Relaxed structures from a DFT study of the reaction InCH3(g) → InCH3* (adsorption of a growth species) on clean GaAs(001)-c(4×4)β

They can include metastable forms and reference structures, such as a clean host or a free molecule. Learned potentials proposed many of the starting structures, and made any amorphous part.

A slab (As38CGa24H15In), relaxed in r2SCAN+rVV10 with the first 28 atoms held:
79
Lattice="11.2954 0 0 0 11.2954 0 0 0 27.5" pbc="T T F"
H 0.589 0.589 6
H 6.237 0.589 6
H 2.235 2.235 6
H 7.882 2.235 6
H 5.058 5.058 6
H 10.706 5.058 6
H 0.589 6.237 6
H 6.237 6.237 6
H 2.235 7.882 6
H 7.882 7.882 6
H 5.058 10.706 6
H 10.706 10.706 6
As 1.412 1.412 6.994
As 7.06 1.412 6.994
As 4.236 4.236 6.994
As 9.883 4.236 6.994
As 1.412 7.06 6.994
As 7.06 7.06 6.994
As 4.236 9.883 6.994
As 9.883 9.883 6.994
Ga 2.824 0 8.406
Ga 8.472 0 8.406
Ga 0 2.824 8.406
Ga 5.648 2.824 8.406
Ga 2.824 5.648 8.406
Ga 8.472 5.648 8.406
Ga 0 8.472 8.406
Ga 5.648 8.472 8.406
As 9.874 1.445 9.827
As 4.212 1.469 9.819
As 1.469 4.211 9.819
As 7.083 4.219 9.812
As 4.22 7.083 9.812
As 9.885 7.106 9.81
As 1.445 9.874 9.827
As 7.106 9.885 9.81
Ga 0.039 0.039 11.23
Ga 5.666 0.035 11.168
Ga 5.605 5.605 11.212
Ga 0.035 5.666 11.168
Ga 8.607 8.607 11.244
Ga 2.915 2.915 11.316
Ga 8.551 2.919 11.252
Ga 2.919 8.551 11.252
As 7.102 7.102 12.426
As 1.461 1.461 12.638
As 7.052 1.498 12.563
As 1.499 7.051 12.563
As 9.969 4.299 12.659
As 4.299 9.969 12.659
As 4.27 4.27 12.848
As 9.977 9.977 12.778
Ga 8.435 5.744 13.886
Ga 5.744 8.436 13.886
Ga 8.47 0.225 14.031
Ga 0.225 8.47 14.031
Ga 2.927 0.136 14.083
Ga 0.136 2.929 14.083
Ga 5.658 2.679 14.209
Ga 2.68 5.657 14.209
As 9.863 7.138 15.318
As 7.138 9.864 15.318
As 7.074 4.406 15.385
As 4.407 7.074 15.384
As 9.886 1.607 15.493
As 1.607 9.885 15.493
As 4.206 1.382 15.74
As 1.382 4.207 15.741
As 8.9 3.493 16.819
As 10.739 5.331 16.801
As 8.76 8.761 16.837
As 3.491 8.897 16.819
As 5.328 10.738 16.8
As 5.806 5.806 16.942
In 10.729 10.73 16.979
H 0.874 0.567 18.995
C 11.262 11.259 19.012
H 10.452 0.537 19.462
H 0.138 10.354 19.593

A slab (As38CGa24H15In), relaxed in r2SCAN+rVV10 with the first 28 atoms held:
79
Lattice="11.2954 0 0 0 11.2954 0 0 0 27.5" pbc="T T F"
H 0.589 0.589 6
H 6.237 0.589 6
H 2.235 2.235 6
H 7.882 2.235 6
H 5.058 5.058 6
H 10.706 5.058 6
H 0.589 6.237 6
H 6.237 6.237 6
H 2.235 7.882 6
H 7.882 7.882 6
H 5.058 10.706 6
H 10.706 10.706 6
As 1.412 1.412 6.994
As 7.06 1.412 6.994
As 4.236 4.236 6.994
As 9.883 4.236 6.994
As 1.412 7.06 6.994
As 7.06 7.06 6.994
As 4.236 9.883 6.994
As 9.883 9.883 6.994
Ga 2.824 0 8.406
Ga 8.472 0 8.406
Ga 0 2.824 8.406
Ga 5.648 2.824 8.406
Ga 2.824 5.648 8.406
Ga 8.472 5.648 8.406
Ga 0 8.472 8.406
Ga 5.648 8.472 8.406
As 9.87 1.43 9.823
As 4.227 1.471 9.825
As 1.472 4.227 9.825
As 7.09 4.201 9.811
As 4.199 7.091 9.81
As 9.895 7.108 9.815
As 1.43 9.87 9.823
As 7.109 9.894 9.816
Ga 0.043 0.042 11.237
Ga 5.705 0.069 11.194
Ga 5.618 5.62 11.166
Ga 0.072 5.705 11.193
Ga 8.615 8.613 11.242
Ga 2.897 2.896 11.305
Ga 8.525 2.864 11.261
Ga 2.864 8.525 11.262
As 7.105 7.103 12.41
As 1.459 1.455 12.646
As 9.989 4.264 12.574
As 4.264 9.988 12.576
As 7.102 1.458 12.711
As 1.456 7.105 12.712
As 4.284 4.286 12.785
As 9.974 9.972 12.788
Ga 8.508 5.716 13.775
Ga 5.718 8.506 13.774
Ga 2.887 0.043 14.072
Ga 0.046 2.886 14.064
Ga 8.624 0.197 14.206
Ga 5.594 2.736 14.208
Ga 2.737 5.599 14.206
Ga 0.195 8.625 14.212
As 7.184 4.431 15.343
As 9.784 7.052 15.342
As 4.435 7.179 15.343
As 7.053 9.781 15.343
As 4.177 1.333 15.712
As 10.042 1.604 15.704
As 1.335 4.178 15.704
As 1.606 10.036 15.71
In 1.467 1.461 16.76
As 6.206 6.202 16.789
As 8.017 8.015 16.799
As 8.9 3.564 16.879
As 10.673 5.341 16.872
As 3.57 8.885 16.887
As 5.342 10.656 16.878
C 1.468 1.481 18.936
H 1.838 0.525 19.303
H 0.453 1.641 19.296
H 2.116 2.286 19.281

A slab (As38CGa24H15In), relaxed in r2SCAN+rVV10 with the first 28 atoms held:
79
Lattice="11.2954 0 0 0 11.2954 0 0 0 27.5" pbc="T T F"
H 0.589 0.589 6
H 6.237 0.589 6
H 2.235 2.235 6
H 7.882 2.235 6
H 5.058 5.058 6
H 10.706 5.058 6
H 0.589 6.237 6
H 6.237 6.237 6
H 2.235 7.882 6
H 7.882 7.882 6
H 5.058 10.706 6
H 10.706 10.706 6
As 1.412 1.412 6.994
As 7.06 1.412 6.994
As 4.236 4.236 6.994
As 9.883 4.236 6.994
As 1.412 7.06 6.994
As 7.06 7.06 6.994
As 4.236 9.883 6.994
As 9.883 9.883 6.994
Ga 2.824 0 8.406
Ga 8.472 0 8.406
Ga 0 2.824 8.406
Ga 5.648 2.824 8.406
Ga 2.824 5.648 8.406
Ga 8.472 5.648 8.406
Ga 0 8.472 8.406
Ga 5.648 8.472 8.406
As 9.87 1.431 9.823
As 4.227 1.471 9.825
As 1.472 4.227 9.825
As 7.09 4.2 9.811
As 4.2 7.09 9.811
As 9.895 7.109 9.816
As 1.43 9.871 9.823
As 7.108 9.895 9.816
Ga 0.042 0.043 11.237
Ga 5.706 0.071 11.194
Ga 5.619 5.619 11.167
Ga 0.07 5.704 11.193
Ga 8.614 8.614 11.242
Ga 2.897 2.896 11.306
Ga 8.525 2.864 11.262
Ga 2.864 8.525 11.261
As 7.104 7.104 12.409
As 1.456 1.458 12.646
As 9.988 4.264 12.575
As 4.264 9.988 12.574
As 7.104 1.456 12.712
As 1.457 7.103 12.71
As 4.287 4.283 12.785
As 9.971 9.974 12.788
Ga 8.507 5.717 13.774
Ga 5.716 8.507 13.775
Ga 2.886 0.044 14.067
Ga 0.044 2.887 14.069
Ga 8.624 0.197 14.212
Ga 5.598 2.735 14.21
Ga 2.738 5.595 14.204
Ga 0.195 8.625 14.205
As 7.185 4.433 15.346
As 9.782 7.056 15.339
As 4.433 7.178 15.34
As 7.047 9.784 15.345
As 4.177 1.331 15.709
As 10.039 1.608 15.711
As 1.336 4.179 15.706
As 1.601 10.039 15.704
In 1.462 1.467 16.76
As 6.204 6.204 16.788
As 8.015 8.017 16.798
As 8.901 3.578 16.887
As 10.673 5.353 16.873
As 3.553 8.882 16.878
As 5.33 10.656 16.878
C 1.46 1.479 18.937
H 1.459 0.453 19.303
H 0.567 1.994 19.29
H 2.349 2 19.29

A slab (As38CGa24H15In), relaxed in r2SCAN+rVV10 with the first 28 atoms held:
79
Lattice="11.2954 0 0 0 11.2954 0 0 0 27.5" pbc="T T F"
H 0.589 0.589 6
H 6.237 0.589 6
H 2.235 2.235 6
H 7.882 2.235 6
H 5.058 5.058 6
H 10.706 5.058 6
H 0.589 6.237 6
H 6.237 6.237 6
H 2.235 7.882 6
H 7.882 7.882 6
H 5.058 10.706 6
H 10.706 10.706 6
As 1.412 1.412 6.994
As 7.06 1.412 6.994
As 4.236 4.236 6.994
As 9.883 4.236 6.994
As 1.412 7.06 6.994
As 7.06 7.06 6.994
As 4.236 9.883 6.994
As 9.883 9.883 6.994
Ga 2.824 0 8.406
Ga 8.472 0 8.406
Ga 0 2.824 8.406
Ga 5.648 2.824 8.406
Ga 2.824 5.648 8.406
Ga 8.472 5.648 8.406
Ga 0 8.472 8.406
Ga 5.648 8.472 8.406
As 9.87 1.43 9.823
As 4.226 1.472 9.825
As 1.471 4.227 9.825
As 7.09 4.2 9.811
As 4.2 7.09 9.811
As 9.895 7.108 9.816
As 1.431 9.87 9.823
As 7.108 9.895 9.815
Ga 0.043 0.042 11.237
Ga 5.705 0.071 11.192
Ga 5.619 5.619 11.167
Ga 0.071 5.705 11.194
Ga 8.614 8.614 11.241
Ga 2.896 2.897 11.306
Ga 8.525 2.864 11.261
Ga 2.865 8.525 11.263
As 7.104 7.104 12.41
As 1.457 1.457 12.646
As 9.988 4.264 12.575
As 4.264 9.989 12.575
As 7.102 1.457 12.71
As 1.457 7.103 12.712
As 4.283 4.287 12.786
As 9.974 9.971 12.787
Ga 8.507 5.717 13.775
Ga 5.716 8.506 13.775
Ga 2.889 0.046 14.068
Ga 0.045 2.887 14.068
Ga 8.622 0.192 14.204
Ga 5.594 2.736 14.206
Ga 2.733 5.595 14.211
Ga 0.196 8.622 14.211
As 7.177 4.433 15.34
As 9.783 7.048 15.345
As 4.433 7.186 15.347
As 7.056 9.782 15.339
As 4.174 1.34 15.708
As 10.033 1.603 15.7
As 1.333 4.172 15.713
As 1.611 10.037 15.707
In 1.439 1.442 16.76
As 6.204 6.205 16.789
As 8.016 8.016 16.798
As 8.881 3.556 16.881
As 10.655 5.329 16.877
As 3.582 8.904 16.888
As 5.354 10.68 16.871
C 1.423 1.444 18.937
H 0.838 0.596 19.29
H 2.446 1.37 19.303
H 0.975 2.373 19.29

A slab (As38CGa24H15In), relaxed in r2SCAN+rVV10 with the first 28 atoms held:
79
Lattice="11.2954 0 0 0 11.2954 0 0 0 27.5" pbc="T T F"
H 0.589 0.589 6
H 6.237 0.589 6
H 2.235 2.235 6
H 7.882 2.235 6
H 5.058 5.058 6
H 10.706 5.058 6
H 0.589 6.237 6
H 6.237 6.237 6
H 2.235 7.882 6
H 7.882 7.882 6
H 5.058 10.706 6
H 10.706 10.706 6
As 1.412 1.412 6.994
As 7.06 1.412 6.994
As 4.236 4.236 6.994
As 9.883 4.236 6.994
As 1.412 7.06 6.994
As 7.06 7.06 6.994
As 4.236 9.883 6.994
As 9.883 9.883 6.994
Ga 2.824 0 8.406
Ga 8.472 0 8.406
Ga 0 2.824 8.406
Ga 5.648 2.824 8.406
Ga 2.824 5.648 8.406
Ga 8.472 5.648 8.406
Ga 0 8.472 8.406
Ga 5.648 8.472 8.406
As 9.875 1.429 9.818
As 4.233 1.469 9.815
As 1.456 4.231 9.818
As 7.097 4.198 9.809
As 4.206 7.09 9.813
As 9.891 7.111 9.816
As 1.429 9.875 9.817
As 7.111 9.89 9.835
Ga 0.035 0.037 11.233
Ga 5.7 0.077 11.207
Ga 5.643 5.631 11.168
Ga 0.04 5.688 11.197
Ga 2.902 2.908 11.269
Ga 8.533 2.855 11.261
Ga 2.874 8.543 11.25
Ga 8.608 8.589 11.27
As 7.138 7.054 12.463
As 1.486 1.452 12.601
As 9.954 4.268 12.602
As 4.242 10.015 12.588
As 7.091 1.489 12.711
As 4.301 4.26 12.736
As 1.443 7.109 12.665
As 9.983 9.974 12.795
Ga 5.737 8.531 13.728
Ga 8.387 5.56 13.922
Ga 0.078 2.871 13.992
Ga 2.857 0.069 14.103
Ga 2.843 5.688 14.092
Ga 8.604 0.217 14.18
Ga 5.663 2.832 14.241
Ga 0.216 8.599 14.195
As 9.786 7.021 15.299
As 4.424 7.24 15.283
As 7.06 9.802 15.315
As 1.423 4.261 15.525
As 10.236 1.467 15.626
As 7.177 4.298 15.59
As 4.193 1.402 15.65
As 1.528 10.045 15.697
As 6.136 6.207 16.742
As 10.96 5.395 16.824
As 8.004 7.991 16.769
As 3.463 8.949 16.779
As 5.288 10.79 16.779
As 9.696 3.302 17.26
In 0.91 2.345 17.508
H 2.352 0.272 18.442
C 2.248 1.287 18.822
H 3.212 1.79 18.817
H 1.819 1.273 19.824

A slab (As38CGa24H15In), relaxed in r2SCAN+rVV10 with the first 28 atoms held:
79
Lattice="11.2954 0 0 0 11.2954 0 0 0 27.5" pbc="T T F"
H 0.589 0.589 6
H 6.237 0.589 6
H 2.235 2.235 6
H 7.882 2.235 6
H 5.058 5.058 6
H 10.706 5.058 6
H 0.589 6.237 6
H 6.237 6.237 6
H 2.235 7.882 6
H 7.882 7.882 6
H 5.058 10.706 6
H 10.706 10.706 6
As 1.412 1.412 6.994
As 7.06 1.412 6.994
As 4.236 4.236 6.994
As 9.883 4.236 6.994
As 1.412 7.06 6.994
As 7.06 7.06 6.994
As 4.236 9.883 6.994
As 9.883 9.883 6.994
Ga 2.824 0 8.406
Ga 8.472 0 8.406
Ga 0 2.824 8.406
Ga 5.648 2.824 8.406
Ga 2.824 5.648 8.406
Ga 8.472 5.648 8.406
Ga 0 8.472 8.406
Ga 5.648 8.472 8.406
As 9.881 1.429 9.82
As 4.216 1.473 9.82
As 1.471 4.217 9.82
As 7.089 4.206 9.816
As 4.201 7.094 9.814
As 9.895 7.102 9.815
As 1.433 9.879 9.818
As 7.107 9.892 9.817
Ga 0.058 0.051 11.244
Ga 5.679 0.059 11.183
Ga 5.613 5.622 11.178
Ga 0.064 5.682 11.187
Ga 8.616 8.609 11.24
Ga 2.885 2.889 11.314
Ga 8.545 2.873 11.251
Ga 2.871 8.546 11.258
As 7.101 7.11 12.42
As 10.012 4.236 12.606
As 4.231 10.021 12.607
As 1.464 1.451 12.688
As 7.096 1.459 12.653
As 1.457 7.099 12.66
As 4.265 4.277 12.781
As 10 9.968 12.762
Ga 8.517 5.71 13.765
Ga 5.689 8.518 13.768
Ga 8.636 0.23 14.111
Ga 0.099 2.897 14.138
Ga 2.86 0.049 14.17
Ga 5.587 2.689 14.156
Ga 2.695 5.608 14.176
Ga 0.25 8.62 14.167
As 7.137 4.414 15.281
As 9.819 7.065 15.291
As 4.385 7.188 15.312
As 7.091 9.823 15.271
As 4.202 1.42 15.716
As 10.007 1.528 15.68
As 1.392 4.23 15.737
As 1.542 9.986 15.728
As 6.193 6.212 16.739
As 8.023 8.025 16.738
As 8.852 3.437 16.765
As 10.784 5.381 16.813
As 3.427 8.863 16.84
As 5.426 10.873 16.791
In 7.672 1.046 17.786
H 8.95 10.379 19.243
C 8.83 0.154 19.417
H 9.812 0.623 19.469
H 8.304 0.302 20.362

A slab (As38CGa24H15In), relaxed in r2SCAN+rVV10 with the first 28 atoms held:
79
Lattice="11.2954 0 0 0 11.2954 0 0 0 27.5" pbc="T T F"
H 0.589 0.589 6
H 6.237 0.589 6
H 2.235 2.235 6
H 7.882 2.235 6
H 5.058 5.058 6
H 10.706 5.058 6
H 0.589 6.237 6
H 6.237 6.237 6
H 2.235 7.882 6
H 7.882 7.882 6
H 5.058 10.706 6
H 10.706 10.706 6
As 1.412 1.412 6.994
As 7.06 1.412 6.994
As 4.236 4.236 6.994
As 9.883 4.236 6.994
As 1.412 7.06 6.994
As 7.06 7.06 6.994
As 4.236 9.883 6.994
As 9.883 9.883 6.994
Ga 2.824 0 8.406
Ga 8.472 0 8.406
Ga 0 2.824 8.406
Ga 5.648 2.824 8.406
Ga 2.824 5.648 8.406
Ga 8.472 5.648 8.406
Ga 0 8.472 8.406
Ga 5.648 8.472 8.406
As 9.882 1.428 9.82
As 4.217 1.471 9.82
As 1.467 4.219 9.817
As 7.092 4.204 9.815
As 4.2 7.097 9.812
As 9.894 7.105 9.817
As 1.43 9.881 9.82
As 7.11 9.889 9.819
Ga 5.687 0.061 11.181
Ga 5.617 5.625 11.169
Ga 0.062 5.685 11.188
Ga 0.05 0.048 11.251
Ga 2.878 2.885 11.306
Ga 8.551 2.875 11.253
Ga 2.87 8.547 11.256
Ga 8.619 8.611 11.25
As 7.107 7.099 12.422
As 10.022 4.233 12.607
As 4.243 10.015 12.604
As 1.449 1.463 12.685
As 7.111 1.452 12.654
As 1.455 7.106 12.66
As 4.253 4.287 12.758
As 9.988 9.977 12.784
Ga 8.535 5.707 13.769
Ga 5.708 8.517 13.77
Ga 2.833 0.033 14.131
Ga 5.583 2.702 14.108
Ga 8.634 0.243 14.16
Ga 0.075 2.884 14.17
Ga 2.684 5.601 14.167
Ga 0.236 8.613 14.175
As 7.142 4.393 15.272
As 9.832 7.045 15.312
As 4.398 7.169 15.294
As 7.094 9.806 15.288
As 4.203 1.413 15.678
As 10.017 1.524 15.71
As 1.405 4.23 15.732
As 1.55 9.988 15.729
As 6.197 6.192 16.73
As 8.809 3.363 16.799
As 10.813 5.368 16.83
As 8.028 8.007 16.75
As 3.448 8.851 16.82
As 5.371 10.803 16.763
In 6.535 1.925 17.769
H 4.507 3.459 18.828
C 5.328 2.923 19.307
H 5.94 3.625 19.872
H 4.913 2.175 19.984

A slab (As38CGa24H15In), relaxed in r2SCAN+rVV10 with the first 28 atoms held:
79
Lattice="11.2954 0 0 0 11.2954 0 0 0 27.5" pbc="T T F"
H 0.589 0.589 6
H 6.237 0.589 6
H 2.235 2.235 6
H 7.882 2.235 6
H 5.058 5.058 6
H 10.706 5.058 6
H 0.589 6.237 6
H 6.237 6.237 6
H 2.235 7.882 6
H 7.882 7.882 6
H 5.058 10.706 6
H 10.706 10.706 6
As 1.412 1.412 6.994
As 7.06 1.412 6.994
As 4.236 4.236 6.994
As 9.883 4.236 6.994
As 1.412 7.06 6.994
As 7.06 7.06 6.994
As 4.236 9.883 6.994
As 9.883 9.883 6.994
Ga 2.824 0 8.406
Ga 8.472 0 8.406
Ga 0 2.824 8.406
Ga 5.648 2.824 8.406
Ga 2.824 5.648 8.406
Ga 8.472 5.648 8.406
Ga 0 8.472 8.406
Ga 5.648 8.472 8.406
As 9.874 1.433 9.819
As 4.221 1.467 9.812
As 1.468 4.222 9.818
As 7.09 4.217 9.812
As 4.197 7.095 9.819
As 9.898 7.104 9.818
As 1.433 9.868 9.826
As 7.116 9.883 9.813
Ga 0.025 0.023 11.238
Ga 5.677 0.04 11.171
Ga 8.548 2.894 11.247
Ga 5.626 5.639 11.18
Ga 0.063 5.685 11.192
Ga 2.892 2.891 11.291
Ga 2.882 8.546 11.281
Ga 8.63 8.613 11.251
As 7.095 7.14 12.424
As 1.462 1.429 12.618
As 7.106 1.452 12.599
As 10.017 4.246 12.621
As 4.27 9.991 12.622
As 1.447 7.093 12.687
As 4.278 4.275 12.765
As 9.957 9.99 12.816
Ga 8.507 5.74 13.755
Ga 5.832 8.624 13.859
Ga 2.863 0.058 14.102
Ga 5.557 2.607 14.088
Ga 0.087 2.81 14.092
Ga 8.473 0.189 14.186
Ga 2.736 5.616 14.174
Ga 0.255 8.65 14.175
As 7.131 4.332 15.182
As 4.466 7.181 15.292
As 9.769 7.028 15.391
As 7.151 9.827 15.475
As 4.132 1.438 15.676
As 10.036 1.458 15.651
As 1.513 4.071 15.679
As 1.577 10.014 15.719
As 8.909 3.414 16.619
As 10.821 5.177 16.61
As 6.113 5.934 16.778
As 3.534 8.927 16.801
As 5.303 10.823 16.757
As 8.045 7.469 17.158
In 8.979 5.402 18.682
H 9.632 3.529 20.525
C 9.409 4.589 20.636
H 10.273 5.108 21.051
H 8.55 4.721 21.292
